Relaxed structures from a DFT study of a vacancy of Se in free-standing monolayer WSe2 (2H) under 4% biaxial tension

They can include metastable forms and reference structures, such as a clean host or a free molecule. Learned potentials proposed many of the starting structures, and made any amorphous part.

A slab (Se71W36, charge +2), relaxed in r2SCAN+rVV10:
107
Lattice="20.5869 0 0 -10.2934 17.8287 0 0 0 19" pbc="T T F"
Se 3.51 2.009 7.842
Se 17.077 2.01 7.843
Se -1.779 5.007 7.843
Se 1.779 5.008 7.842
Se -8.563 16.757 7.843
Se 8.562 16.757 7.843
Se 6.894 1.988 7.89
Se 10.294 1.985 7.902
Se 13.693 1.989 7.891
Se 5.177 4.97 7.914
Se 8.589 4.961 7.902
Se 11.998 4.961 7.902
Se 15.41 4.97 7.915
Se -3.453 7.948 7.891
Se 0 7.912 7.908
Se 3.453 7.949 7.89
Se 6.874 7.93 7.902
Se 10.293 7.925 7.909
Se 13.712 7.93 7.902
Se -5.15 10.894 7.902
Se -1.717 10.897 7.891
Se 1.717 10.897 7.891
Se 5.15 10.894 7.902
Se 8.579 10.883 7.902
Se 12.008 10.883 7.902
Se -6.853 13.837 7.89
Se 6.852 13.837 7.89
Se 10.293 13.833 7.915
Se -3.431 13.866 7.891
Se 0 13.868 7.897
Se 3.431 13.866 7.891
Se -5.158 16.845 7.908
Se -1.714 16.839 7.891
Se 1.714 16.84 7.891
Se 5.158 16.845 7.908
Se 0 1.982 8.553
W 3.38 0.03 9.494
W 6.874 0.014 9.515
W 13.712 0.014 9.515
W 17.207 0.03 9.494
W 5.185 2.962 9.524
W 8.585 2.981 9.526
W 12.002 2.981 9.526
W 15.402 2.963 9.525
W 1.949 3.107 9.485
W 18.639 3.106 9.486
W 0 5.885 9.494
W 10.293 5.944 9.532
W -3.442 5.981 9.525
W 3.442 5.982 9.524
W 6.887 5.958 9.529
W 13.7 5.958 9.53
W -1.733 8.919 9.515
W 1.733 8.919 9.514
W 5.158 8.917 9.526
W 8.578 8.915 9.531
W 12.008 8.915 9.532
W 15.429 8.917 9.526
W -3.428 11.888 9.519
W 0 11.88 9.515
W 3.428 11.888 9.519
W 6.866 11.876 9.526
W 10.293 11.858 9.53
W 13.72 11.876 9.526
W -8.551 14.83 9.525
W -5.152 14.841 9.515
W 5.152 14.841 9.515
W 8.55 14.83 9.525
W -1.721 14.861 9.516
W 1.721 14.861 9.515
W 10.294 17.56 9.486
W 0 17.826 9.519
Se 10.293 1.978 11.146
Se 5.168 4.965 11.134
Se 15.419 4.966 11.135
Se 0 7.897 11.107
Se -5.143 10.898 11.146
Se -1.713 10.895 11.141
Se 1.713 10.895 11.141
Se 5.143 10.898 11.145
Se 10.293 13.843 11.135
Se -3.431 13.87 11.142
Se 0 13.867 11.134
Se 3.431 13.87 11.141
Se -1.718 16.837 11.141
Se 1.717 16.837 11.142
Se -5.171 16.853 11.107
Se 5.171 16.853 11.108
Se 3.461 1.989 11.152
Se 6.889 1.979 11.15
Se 13.698 1.979 11.151
Se 17.126 1.989 11.153
Se -1.737 4.975 11.153
Se 1.737 4.975 11.152
Se 8.587 4.956 11.158
Se 12 4.956 11.158
Se -3.442 7.949 11.151
Se 3.442 7.949 11.15
Se 6.87 7.931 11.157
Se 10.293 7.925 11.155
Se 13.717 7.931 11.158
Se 8.576 10.886 11.157
Se 12.011 10.887 11.158
Se -6.847 13.846 11.151
Se 6.847 13.846 11.15
Se -8.569 16.809 11.153
Se 8.57 16.809 11.153

A slab (Se71W36, charge +2, net moment 2 μB), relaxed in r2SCAN+rVV10:
107
Lattice="20.5869 0 0 -10.2934 17.8287 0 0 0 19" pbc="T T F"
Se 3.543 1.972 7.829
Se 17.042 1.968 7.829
Se -1.755 5.046 7.845
Se 1.757 5.042 7.848
Se 6.906 1.98 7.896
Se 10.293 1.981 7.912
Se 13.679 1.979 7.896
Se 5.174 4.967 7.916
Se 8.589 4.959 7.912
Se 11.998 4.959 7.911
Se 15.413 4.967 7.915
Se 0.001 7.939 7.919
Se 6.874 7.932 7.916
Se 10.293 7.927 7.924
Se 13.713 7.932 7.915
Se -3.453 7.96 7.9
Se 3.453 7.958 7.901
Se -5.153 10.9 7.921
Se -1.718 10.903 7.911
Se 1.718 10.903 7.911
Se 5.153 10.9 7.921
Se 8.581 10.889 7.922
Se 12.006 10.889 7.922
Se -6.856 13.843 7.912
Se 6.856 13.842 7.912
Se 10.293 13.843 7.937
Se -3.431 13.864 7.91
Se 0 13.867 7.916
Se 3.43 13.864 7.911
Se -8.563 16.767 7.868
Se -5.146 16.832 7.919
Se -1.711 16.834 7.905
Se 1.71 16.834 7.906
Se 5.145 16.831 7.919
Se 8.562 16.767 7.869
Se -0.002 2.01 8.597
W 2.004 3.1 9.446
W 18.577 3.105 9.443
W 3.404 0.018 9.506
W 6.88 0.009 9.524
W 13.706 0.009 9.525
W 17.181 0.016 9.508
W 5.194 2.95 9.519
W 15.392 2.949 9.518
W 8.588 2.978 9.533
W 11.999 2.977 9.533
W 0.001 5.931 9.51
W 10.293 5.943 9.54
W -3.437 5.988 9.517
W 3.437 5.986 9.519
W 6.884 5.953 9.533
W 13.703 5.953 9.533
W -1.734 8.926 9.529
W 1.734 8.926 9.529
W 5.158 8.92 9.538
W 8.578 8.916 9.545
W 12.009 8.916 9.544
W 15.429 8.92 9.538
W -3.429 11.89 9.536
W 0 11.885 9.534
W 3.428 11.89 9.537
W 6.867 11.879 9.545
W 10.294 11.866 9.549
W 13.719 11.88 9.544
W -8.55 14.838 9.546
W -5.148 14.84 9.532
W 5.147 14.839 9.533
W 8.55 14.837 9.546
W -1.719 14.86 9.531
W 1.719 14.859 9.531
W 10.295 17.587 9.509
W 0 17.824 9.53
Se -1.738 4.963 11.142
Se 1.738 4.961 11.142
Se 5.158 4.956 11.129
Se 15.43 4.956 11.128
Se 0 7.918 11.126
Se 0 13.87 11.149
Se -5.158 16.848 11.122
Se 5.156 16.847 11.123
Se 3.47 1.983 11.157
Se 6.888 1.978 11.156
Se 10.293 1.977 11.153
Se 13.698 1.979 11.155
Se 17.115 1.983 11.156
Se 8.583 4.954 11.161
Se 12.004 4.954 11.16
Se -3.442 7.941 11.158
Se 3.442 7.941 11.158
Se 6.867 7.924 11.163
Se 10.294 7.922 11.163
Se 13.72 7.924 11.163
Se -5.144 10.897 11.159
Se -1.715 10.898 11.156
Se 1.715 10.898 11.156
Se 5.144 10.897 11.159
Se 8.577 10.888 11.171
Se 12.01 10.888 11.171
Se -6.847 13.851 11.167
Se -3.429 13.87 11.157
Se 3.428 13.869 11.157
Se 6.847 13.851 11.168
Se 10.294 13.853 11.154
Se -8.562 16.826 11.165
Se -1.716 16.838 11.152
Se 1.715 16.838 11.152
Se 8.564 16.826 11.165

A slab (Se71W36, charge +2, net moment 4 μB), relaxed in r2SCAN+rVV10:
107
Lattice="20.5869 0 0 -10.2934 17.8287 0 0 0 19" pbc="T T F"
Se 3.545 1.955 7.826
Se 17.042 1.953 7.827
Se -1.74 5.057 7.844
Se 1.741 5.056 7.845
Se -8.509 16.759 7.84
Se 8.509 16.761 7.842
Se 6.909 1.98 7.901
Se 10.293 1.98 7.913
Se 13.68 1.982 7.901
Se 5.176 4.97 7.912
Se 8.592 4.96 7.911
Se 11.995 4.959 7.911
Se 15.41 4.971 7.913
Se 6.87 7.934 7.911
Se 10.293 7.929 7.913
Se 13.717 7.935 7.912
Se -3.453 7.96 7.9
Se 0 7.962 7.912
Se 3.453 7.961 7.898
Se -5.143 10.899 7.911
Se -1.715 10.906 7.912
Se 1.715 10.906 7.912
Se 5.143 10.899 7.911
Se 8.577 10.887 7.911
Se 12.01 10.886 7.911
Se -6.834 13.828 7.898
Se 6.835 13.829 7.898
Se 10.293 13.844 7.919
Se -3.42 13.861 7.911
Se 0 13.869 7.916
Se 3.421 13.862 7.911
Se -5.128 16.83 7.925
Se -1.705 16.833 7.911
Se 1.705 16.833 7.911
Se 5.127 16.829 7.925
Se -0.003 2.001 8.938
W 3.423 0.01 9.515
W 6.889 0.008 9.531
W 13.698 0.008 9.531
W 17.159 0.008 9.516
W 5.194 2.956 9.519
W 8.593 2.978 9.535
W 11.993 2.977 9.536
W 15.395 2.957 9.52
W 2.079 3.149 9.458
W 18.505 3.154 9.46
W -3.436 5.987 9.519
W 0 5.975 9.515
W 3.434 5.989 9.518
W 6.883 5.955 9.531
W 10.294 5.953 9.537
W 13.703 5.956 9.532
W -5.155 8.929 9.535
W -1.731 8.928 9.53
W 1.731 8.928 9.53
W 5.155 8.93 9.534
W 8.58 8.916 9.536
W 12.005 8.915 9.537
W -6.857 11.873 9.535
W -3.428 11.887 9.537
W 0 11.891 9.537
W 3.428 11.888 9.537
W 6.856 11.873 9.534
W 10.294 11.867 9.531
W -8.527 14.829 9.518
W -5.139 14.831 9.53
W 5.141 14.831 9.53
W 8.527 14.833 9.518
W -1.713 14.857 9.537
W 1.713 14.856 9.537
W 10.297 17.456 9.462
W 0.001 17.826 9.537
Se 5.163 4.962 11.13
Se 15.423 4.962 11.132
Se 0 7.945 11.138
Se 10.294 13.86 11.124
Se -5.143 16.837 11.125
Se 5.142 16.836 11.127
Se 3.484 1.978 11.173
Se 6.89 1.984 11.158
Se 10.293 1.981 11.16
Se 13.697 1.984 11.158
Se 17.103 1.976 11.174
Se -1.726 4.987 11.161
Se 1.727 4.986 11.159
Se 8.587 4.96 11.159
Se 12 4.959 11.159
Se -3.445 7.944 11.157
Se 3.446 7.944 11.157
Se 6.867 7.93 11.157
Se 10.293 7.93 11.161
Se 13.719 7.931 11.158
Se -5.144 10.899 11.161
Se -1.714 10.899 11.158
Se 1.715 10.899 11.158
Se 5.143 10.899 11.161
Se 8.579 10.892 11.158
Se 12.008 10.891 11.158
Se -6.845 13.843 11.159
Se 6.846 13.843 11.159
Se -3.426 13.864 11.159
Se 0 13.868 11.159
Se 3.427 13.865 11.159
Se -8.557 16.801 11.164
Se -1.71 16.836 11.161
Se 1.711 16.836 11.161
Se 8.559 16.804 11.164

A slab (Se71W36, charge +2, net moment 2 μB), relaxed in r2SCAN+rVV10:
107
Lattice="20.5869 0 0 -10.2934 17.8287 0 0 0 19" pbc="T T F"
Se -0.001 1.983 7.789
Se 3.405 2.004 7.913
Se 17.181 2.003 7.907
Se -1.724 4.916 7.906
Se 1.721 4.908 7.911
Se -0.002 7.911 7.94
Se -5.158 16.846 7.938
Se 5.156 16.847 7.938
Se -8.616 16.851 7.918
Se 8.62 16.854 7.916
Se 6.851 1.983 7.955
Se 10.292 1.987 7.962
Se 13.738 1.987 7.955
Se 12.009 4.95 7.967
Se 5.142 4.951 7.954
Se 8.579 4.952 7.968
Se 15.438 4.954 7.952
Se -3.434 7.908 7.955
Se 3.434 7.909 7.955
Se 6.861 7.918 7.967
Se 10.291 7.927 7.973
Se 13.727 7.922 7.967
Se -5.152 10.896 7.964
Se -1.714 10.89 7.952
Se 1.716 10.886 7.952
Se 5.149 10.895 7.966
Se 8.583 10.896 7.968
Se 12.006 10.894 7.969
Se -6.869 13.873 7.954
Se -3.438 13.864 7.955
Se -0.001 13.869 7.954
Se 3.441 13.867 7.954
Se 6.872 13.87 7.954
Se 10.292 13.875 7.957
Se -1.715 16.842 7.954
Se 1.718 16.839 7.953
W 3.39 0.021 9.53
W 17.2 0.021 9.528
W 0.002 0.136 9.5
W -1.617 2.913 9.485
W 1.608 2.905 9.493
W 0.002 5.89 9.527
W 6.848 0.001 9.569
W 10.297 0.003 9.577
W 13.736 0.004 9.569
W 5.124 2.97 9.567
W 8.568 2.97 9.584
W 12.017 2.966 9.583
W 15.471 2.975 9.564
W 3.415 5.918 9.565
W 6.852 5.934 9.586
W 10.296 5.941 9.591
W 13.73 5.939 9.585
W 17.167 5.913 9.564
W -5.14 8.909 9.583
W -1.715 8.9 9.568
W 1.712 8.895 9.568
W 5.144 8.905 9.584
W 8.57 8.916 9.592
W 12.014 8.912 9.591
W -3.428 11.881 9.577
W 0.003 11.881 9.572
W 3.425 11.886 9.577
W 6.871 11.892 9.584
W 10.294 11.903 9.588
W 13.716 11.894 9.584
W -8.582 14.876 9.569
W -5.157 14.873 9.569
W -1.723 14.86 9.573
W 1.723 14.856 9.572
W 5.161 14.873 9.569
W 8.583 14.879 9.568
Se 3.328 1.981 11.147
Se 17.263 1.981 11.145
Se -1.661 4.855 11.144
Se 1.658 4.851 11.147
Se -8.631 16.93 11.149
Se 8.635 16.935 11.149
Se 6.834 1.974 11.193
Se 10.293 1.979 11.201
Se 13.758 1.979 11.192
Se 5.123 4.941 11.196
Se 8.574 4.946 11.207
Se 12.015 4.944 11.207
Se 15.459 4.942 11.196
Se -3.415 7.895 11.191
Se -0.003 7.876 11.17
Se 3.415 7.898 11.192
Se 6.852 7.916 11.209
Se 10.291 7.926 11.211
Se 13.736 7.92 11.208
Se -5.145 10.899 11.2
Se -1.709 10.883 11.193
Se 1.711 10.88 11.193
Se 5.142 10.899 11.199
Se 8.58 10.903 11.209
Se 12.009 10.901 11.208
Se -6.869 13.893 11.196
Se -3.44 13.87 11.192
Se -0.001 13.868 11.191
Se 3.443 13.874 11.192
Se 6.871 13.891 11.195
Se 10.292 13.896 11.197
Se -1.721 16.841 11.192
Se 1.726 16.838 11.192
Se -5.186 16.863 11.175
Se 5.186 16.865 11.172

A slab (Se71W36), relaxed in r2SCAN+rVV10:
107
Lattice="20.5869 0 0 -10.2934 17.8287 0 0 0 19" pbc="T T F"
Se 0.001 1.979 7.791
Se 3.403 2.004 7.908
Se 17.185 2.005 7.907
Se -1.724 4.915 7.907
Se 1.721 4.912 7.908
Se 5.145 4.95 7.95
Se 15.441 4.952 7.949
Se 0 7.911 7.935
Se 10.294 13.868 7.95
Se -5.156 16.843 7.936
Se 5.157 16.843 7.935
Se -8.613 16.85 7.908
Se 8.615 16.851 7.908
Se 6.852 1.987 7.952
Se 10.294 1.985 7.96
Se 13.736 1.988 7.952
Se 8.577 4.952 7.965
Se 12.01 4.953 7.965
Se -3.433 7.911 7.952
Se 3.431 7.908 7.952
Se 6.862 7.921 7.965
Se 10.293 7.923 7.968
Se 13.724 7.922 7.965
Se -5.151 10.892 7.96
Se -1.717 10.89 7.952
Se 1.718 10.889 7.952
Se 5.151 10.892 7.96
Se 8.579 10.896 7.965
Se 12.008 10.896 7.965
Se -6.874 13.872 7.952
Se -3.436 13.866 7.952
Se 0.001 13.866 7.952
Se 3.437 13.867 7.952
Se 6.875 13.873 7.952
Se -1.718 16.842 7.952
Se 1.719 16.842 7.952
W 3.39 0.023 9.525
W 17.198 0.024 9.524
W 0.001 0.12 9.488
W -1.611 2.911 9.486
W 1.612 2.908 9.488
W -0.001 5.893 9.524
W 6.848 0.005 9.566
W 10.294 0.001 9.574
W 13.741 0.005 9.565
W 5.116 2.972 9.562
W 8.57 2.969 9.58
W 12.018 2.969 9.58
W 15.471 2.973 9.561
W 3.417 5.913 9.561
W 6.854 5.937 9.581
W 10.293 5.941 9.588
W 13.732 5.938 9.582
W 17.168 5.915 9.561
W -5.141 8.908 9.58
W -1.713 8.897 9.565
W 1.713 8.897 9.565
W 5.14 8.906 9.58
W 8.576 8.914 9.587
W 12.009 8.914 9.588
W -6.865 11.894 9.58
W -3.432 11.884 9.574
W 0.001 11.881 9.57
W 3.433 11.884 9.574
W 6.865 11.894 9.58
W 10.293 11.895 9.582
W -5.159 14.867 9.566
W -1.718 14.858 9.57
W 1.72 14.858 9.57
W 5.16 14.867 9.565
W 8.596 14.883 9.562
W 11.992 14.882 9.561
Se 3.324 1.98 11.145
Se 17.264 1.981 11.144
Se -1.663 4.858 11.144
Se 1.66 4.857 11.144
Se -8.631 16.931 11.145
Se 8.633 16.932 11.144
Se 6.832 1.979 11.189
Se 10.294 1.978 11.198
Se 13.756 1.979 11.188
Se 5.125 4.939 11.193
Se 8.571 4.947 11.204
Se 12.015 4.947 11.204
Se 15.461 4.94 11.192
Se -3.415 7.897 11.188
Se 0 7.875 11.167
Se 3.414 7.896 11.188
Se 6.853 7.919 11.203
Se 10.293 7.923 11.209
Se 13.732 7.92 11.204
Se -5.145 10.896 11.198
Se -1.713 10.883 11.188
Se 1.714 10.882 11.188
Se 5.145 10.895 11.197
Se 8.576 10.903 11.203
Se 12.01 10.904 11.203
Se -6.876 13.893 11.189
Se -3.439 13.873 11.188
Se 0.001 13.866 11.189
Se 3.441 13.874 11.188
Se 6.877 13.894 11.188
Se 10.294 13.891 11.193
Se -1.726 16.841 11.188
Se 1.728 16.841 11.188
Se -5.187 16.861 11.168
Se 5.189 16.862 11.168

A slab (Se71W36, charge +1, net moment 3 μB), relaxed in r2SCAN+rVV10:
107
Lattice="20.5869 0 0 -10.2934 17.8287 0 0 0 19" pbc="T T F"
Se -1.744 5.021 7.83
Se -8.533 16.78 7.832
Se 3.447 2.009 7.874
Se 6.864 1.989 7.918
Se 10.287 1.984 7.924
Se 13.707 1.984 7.908
Se 17.112 1.976 7.858
Se 1.748 4.951 7.873
Se 5.153 4.955 7.931
Se 8.576 4.955 7.927
Se 12.001 4.955 7.92
Se 15.427 4.962 7.908
Se -3.442 7.948 7.899
Se 0.006 7.928 7.906
Se 3.44 7.922 7.917
Se 6.864 7.921 7.927
Se 10.289 7.922 7.925
Se 13.718 7.929 7.913
Se -5.145 10.897 7.911
Se -1.712 10.901 7.907
Se 1.72 10.896 7.913
Se 5.146 10.888 7.924
Se 8.576 10.888 7.92
Se 12.01 10.888 7.914
Se -6.847 13.846 7.9
Se -3.424 13.867 7.907
Se 0.002 13.868 7.915
Se 3.429 13.863 7.916
Se 6.857 13.851 7.909
Se 10.295 13.851 7.909
Se -5.14 16.842 7.908
Se -1.714 16.842 7.914
Se 1.711 16.838 7.916
Se 5.138 16.833 7.913
Se 8.553 16.804 7.86
Se -0.021 1.969 8.051
W 18.785 3.091 9.426
W 10.355 17.696 9.428
W 3.403 0.013 9.497
W 6.864 0.006 9.532
W 13.72 0.007 9.531
W 17.165 0.005 9.507
W 1.75 2.99 9.48
W 5.143 2.964 9.542
W 8.573 2.975 9.546
W 12.005 2.974 9.539
W 15.439 2.964 9.515
W -0.003 5.912 9.496
W 3.423 5.943 9.541
W 10.293 5.941 9.546
W -3.428 5.965 9.512
W 13.72 5.951 9.533
W -5.149 8.919 9.531
W -1.721 8.919 9.522
W 1.721 8.913 9.531
W 5.147 8.908 9.545
W 8.576 8.914 9.546
W 12.008 8.914 9.539
W -6.86 11.882 9.532
W -3.428 11.888 9.53
W 0.002 11.883 9.532
W 3.429 11.886 9.539
W 6.862 11.882 9.54
W 10.298 11.878 9.533
W -8.557 14.849 9.514
W 5.151 14.849 9.531
W -5.145 14.85 9.523
W -1.717 14.86 9.533
W 1.716 14.858 9.536
W 8.571 14.861 9.516
W -0.001 17.827 9.539
W 6.864 5.944 9.551
Se 3.38 1.975 11.13
Se 17.204 2.001 11.107
Se 1.685 4.911 11.129
Se -1.708 4.95 11.129
Se 15.449 4.954 11.132
Se -3.43 7.93 11.145
Se -0.002 7.9 11.125
Se -1.714 10.892 11.149
Se -6.857 13.865 11.146
Se 10.299 13.873 11.134
Se -8.575 16.847 11.131
Se -5.168 16.849 11.127
Se 5.16 16.846 11.134
Se 8.619 16.871 11.108
Se 6.856 1.976 11.162
Se 10.293 1.979 11.161
Se 13.732 1.985 11.151
Se 5.14 4.949 11.159
Se 8.579 4.952 11.17
Se 12.014 4.954 11.16
Se 3.423 7.922 11.161
Se 6.862 7.925 11.17
Se 10.295 7.925 11.164
Se 13.727 7.926 11.157
Se -5.142 10.898 11.152
Se 1.713 10.892 11.155
Se 5.145 10.896 11.16
Se 8.581 10.899 11.161
Se 12.012 10.896 11.157
Se -3.432 13.869 11.15
Se -0.002 13.866 11.152
Se 3.433 13.869 11.156
Se 6.869 13.872 11.151
Se -1.72 16.837 11.156
Se 1.718 16.839 11.156

A slab (Se71W36, charge +1, net moment 1 μB), relaxed in r2SCAN+rVV10:
107
Lattice="20.5869 0 0 -10.2934 17.8287 0 0 0 19" pbc="T T F"
Se 0 1.981 7.792
Se 3.402 2.007 7.906
Se 17.185 2.007 7.906
Se -1.724 4.914 7.906
Se 1.722 4.913 7.907
Se 0 7.91 7.936
Se -5.158 16.845 7.936
Se 5.158 16.845 7.936
Se -8.615 16.852 7.907
Se 8.615 16.853 7.907
Se 6.851 1.989 7.953
Se 10.294 1.986 7.961
Se 13.736 1.989 7.953
Se 5.145 4.951 7.951
Se 8.577 4.954 7.967
Se 12.01 4.954 7.967
Se 15.442 4.952 7.952
Se -3.432 7.911 7.953
Se 3.431 7.909 7.953
Se 6.862 7.923 7.967
Se 10.293 7.925 7.971
Se 13.724 7.923 7.967
Se -5.151 10.893 7.961
Se -1.717 10.89 7.952
Se 1.718 10.89 7.952
Se 5.151 10.893 7.961
Se 8.579 10.897 7.967
Se 12.008 10.897 7.967
Se -6.875 13.874 7.953
Se -3.437 13.868 7.952
Se 0 13.867 7.951
Se 3.437 13.868 7.952
Se 6.875 13.874 7.953
Se 10.293 13.87 7.951
Se -1.718 16.843 7.951
Se 1.72 16.843 7.952
W 3.388 0.025 9.523
W 17.199 0.026 9.524
W 0 0.119 9.488
W -1.613 2.913 9.487
W 1.614 2.911 9.487
W 0 5.893 9.524
W 6.847 0.005 9.564
W 10.294 0.002 9.573
W 13.741 0.006 9.565
W 5.116 2.972 9.561
W 8.57 2.97 9.58
W 12.018 2.97 9.58
W 15.471 2.973 9.562
W -3.417 5.916 9.561
W 3.416 5.915 9.561
W 6.854 5.938 9.582
W 10.293 5.942 9.589
W 13.733 5.938 9.583
W -5.141 8.908 9.58
W -1.712 8.898 9.564
W 1.712 8.897 9.564
W 5.14 8.908 9.58
W 8.576 8.916 9.588
W 12.01 8.916 9.589
W -6.865 11.895 9.58
W -3.432 11.885 9.572
W 0 11.882 9.568
W 3.432 11.885 9.573
W 6.865 11.895 9.58
W 10.293 11.897 9.583
W -8.594 14.885 9.561
W -5.159 14.869 9.564
W -1.719 14.86 9.568
W 1.72 14.859 9.568
W 5.159 14.869 9.564
W 8.595 14.885 9.561
Se 3.323 1.981 11.142
Se 17.264 1.982 11.142
Se -1.662 4.858 11.142
Se 1.661 4.857 11.142
Se -8.632 16.932 11.142
Se 8.633 16.934 11.142
Se 6.832 1.979 11.186
Se 10.294 1.978 11.196
Se 13.756 1.979 11.187
Se 5.124 4.939 11.19
Se 8.57 4.947 11.202
Se 12.016 4.947 11.203
Se 15.462 4.94 11.191
Se -3.414 7.899 11.186
Se 0 7.875 11.166
Se 3.413 7.898 11.186
Se 6.853 7.921 11.202
Se 10.293 7.925 11.208
Se 13.733 7.921 11.203
Se -5.144 10.898 11.195
Se -1.712 10.884 11.185
Se 1.713 10.884 11.185
Se 5.144 10.897 11.195
Se 8.576 10.906 11.202
Se 12.01 10.906 11.202
Se -6.876 13.896 11.186
Se -3.439 13.875 11.185
Se 0 13.867 11.186
Se 3.44 13.875 11.185
Se 6.876 13.895 11.186
Se 10.294 13.894 11.191
Se -1.726 16.841 11.185
Se 1.727 16.841 11.185
Se -5.188 16.862 11.166
Se 5.189 16.863 11.166

A slab (Se71W36), relaxed in HSE06:
107
Lattice="20.5122 0 0 -10.2561 17.7641 0 0 0 19" pbc="T T F"
Se 0 1.973 7.798
Se 3.388 2 7.909
Se 17.124 2 7.91
Se -1.718 4.894 7.91
Se 1.717 4.894 7.91
Se 0 7.882 7.937
Se -8.586 16.79 7.909
Se -5.138 16.782 7.936
Se 5.138 16.782 7.937
Se 8.585 16.79 7.909
Se 6.826 1.981 7.953
Se 10.256 1.978 7.961
Se 13.686 1.981 7.953
Se 5.127 4.933 7.951
Se 8.546 4.935 7.965
Se 11.967 4.935 7.965
Se 15.386 4.933 7.951
Se -3.42 7.881 7.953
Se 3.42 7.881 7.953
Se 6.838 7.893 7.965
Se 10.256 7.894 7.968
Se 13.675 7.893 7.965
Se -1.712 10.85 7.952
Se 1.712 10.85 7.952
Se -5.132 10.853 7.961
Se 5.132 10.853 7.961
Se 8.548 10.856 7.965
Se 11.964 10.856 7.965
Se -6.85 13.822 7.953
Se -3.425 13.816 7.952
Se 0 13.816 7.952
Se 3.424 13.816 7.952
Se 6.85 13.822 7.953
Se 10.256 13.817 7.951
Se -1.713 16.781 7.952
Se 1.713 16.781 7.952
W 3.377 0.024 9.522
W 17.136 0.023 9.523
W 0 0.117 9.487
W -1.608 2.901 9.487
W 1.608 2.901 9.487
W 0 5.872 9.523
W 6.822 0.005 9.562
W 10.256 0.001 9.571
W 13.69 0.005 9.563
W 5.097 2.963 9.559
W 8.538 2.959 9.577
W 11.974 2.959 9.577
W 15.415 2.963 9.56
W 3.406 5.893 9.559
W 6.83 5.916 9.578
W 10.256 5.92 9.584
W 13.683 5.916 9.579
W 17.106 5.893 9.56
W -5.123 8.875 9.577
W -1.707 8.865 9.563
W 1.707 8.865 9.562
W 5.123 8.875 9.577
W 8.546 8.882 9.584
W 11.966 8.882 9.584
W -3.421 11.841 9.571
W 0 11.838 9.567
W 3.42 11.841 9.571
W -6.841 11.85 9.577
W 6.841 11.85 9.577
W 10.256 11.851 9.579
W -5.141 14.813 9.562
W -1.713 14.805 9.567
W 1.713 14.805 9.567
W 5.141 14.813 9.562
W 8.564 14.828 9.559
W 11.947 14.828 9.559
Se 3.313 1.972 11.139
Se 17.2 1.972 11.14
Se -1.656 4.842 11.14
Se 1.656 4.842 11.14
Se -8.599 16.869 11.139
Se 8.6 16.869 11.139
Se 6.807 1.972 11.182
Se 10.256 1.971 11.19
Se 13.705 1.972 11.182
Se 5.108 4.922 11.187
Se 8.54 4.929 11.197
Se 11.972 4.929 11.197
Se 15.405 4.922 11.188
Se 0 7.847 11.161
Se -3.403 7.869 11.182
Se 3.403 7.868 11.182
Se 6.83 7.891 11.196
Se 10.256 7.894 11.202
Se 13.682 7.891 11.197
Se -1.707 10.843 11.181
Se 1.707 10.843 11.181
Se -5.127 10.856 11.191
Se 5.127 10.856 11.19
Se 8.546 10.863 11.197
Se 11.966 10.863 11.197
Se -6.852 13.843 11.182
Se -3.428 13.824 11.181
Se 0 13.816 11.182
Se 3.428 13.823 11.181
Se 6.852 13.843 11.182
Se 10.256 13.84 11.187
Se -5.169 16.8 11.161
Se -1.721 16.781 11.181
Se 1.721 16.781 11.181
Se 5.169 16.8 11.161

A slab (Se71W36, charge -1, net moment 1 μB), relaxed in r2SCAN+rVV10:
107
Lattice="20.5869 0 0 -10.2934 17.8287 0 0 0 19" pbc="T T F"
Se -0.027 1.969 7.805
Se 3.392 1.998 7.908
Se 6.846 1.986 7.945
Se 13.728 1.984 7.941
Se 17.159 1.986 7.888
Se 1.71 4.906 7.911
Se 5.133 4.945 7.948
Se -1.727 4.977 7.863
Se 15.437 4.955 7.931
Se -3.434 7.93 7.932
Se 0.004 7.927 7.923
Se 3.427 7.906 7.947
Se 13.721 7.925 7.948
Se -5.147 10.896 7.943
Se -1.712 10.898 7.939
Se 1.721 10.895 7.946
Se 12.007 10.894 7.949
Se -6.86 13.862 7.933
Se -3.426 13.866 7.938
Se 0.005 13.869 7.944
Se 3.437 13.868 7.949
Se 6.869 13.87 7.943
Se 10.294 13.865 7.934
Se -8.565 16.818 7.865
Se -5.14 16.837 7.92
Se -1.712 16.841 7.944
Se 1.72 16.841 7.947
Se 5.155 16.842 7.933
Se 8.593 16.845 7.895
Se 10.289 1.983 7.953
Se 8.568 4.949 7.959
Se 12.004 4.951 7.953
Se 6.854 7.917 7.96
Se 10.287 7.921 7.958
Se 5.147 10.891 7.956
Se 8.574 10.893 7.956
W 0.076 0.049 9.444
W -1.655 3.008 9.436
W 3.407 0.002 9.512
W 17.185 0.019 9.526
W 1.593 2.89 9.498
W 15.463 2.975 9.54
W -3.418 5.937 9.536
W -0.01 5.917 9.515
W -8.576 14.874 9.539
W -5.149 14.86 9.55
W 8.594 14.878 9.543
W 6.853 0 9.556
W 10.295 0 9.568
W 13.738 0.003 9.559
W 5.11 2.965 9.555
W 8.564 2.966 9.573
W 12.014 2.969 9.569
W 3.407 5.912 9.556
W 6.846 5.933 9.576
W 10.288 5.94 9.577
W 13.729 5.942 9.563
W -5.143 8.914 9.562
W -1.714 8.91 9.551
W 1.712 8.905 9.558
W 5.135 8.905 9.575
W 8.572 8.912 9.578
W 12.008 8.914 9.572
W -6.861 11.89 9.563
W -3.429 11.887 9.56
W 0.002 11.885 9.562
W 3.432 11.886 9.57
W 6.863 11.893 9.572
W 10.295 11.892 9.566
W -1.714 14.858 9.561
W 1.72 14.859 9.566
W 5.156 14.867 9.561
Se 3.316 1.961 11.141
Se 17.267 2.007 11.115
Se -1.675 4.899 11.137
Se 1.643 4.853 11.139
Se -8.597 16.903 11.141
Se 8.662 16.929 11.114
Se 6.827 1.974 11.181
Se 10.292 1.979 11.189
Se 13.756 1.984 11.176
Se 5.114 4.933 11.186
Se 8.566 4.945 11.194
Se 12.016 4.949 11.188
Se 15.463 4.945 11.166
Se -3.419 7.908 11.17
Se -0.003 7.891 11.157
Se 3.408 7.895 11.183
Se 6.85 7.917 11.195
Se 10.292 7.923 11.195
Se 13.732 7.922 11.185
Se -5.143 10.897 11.181
Se -1.714 10.888 11.177
Se 1.713 10.887 11.182
Se 5.145 10.895 11.191
Se 8.579 10.904 11.19
Se 12.011 10.903 11.186
Se -6.869 13.886 11.171
Se -3.436 13.872 11.176
Se 0.001 13.867 11.182
Se 3.441 13.874 11.184
Se 6.881 13.895 11.179
Se 10.299 13.892 11.169
Se -1.723 16.84 11.18
Se 1.727 16.843 11.183
Se -5.174 16.85 11.156
Se 5.184 16.86 11.166
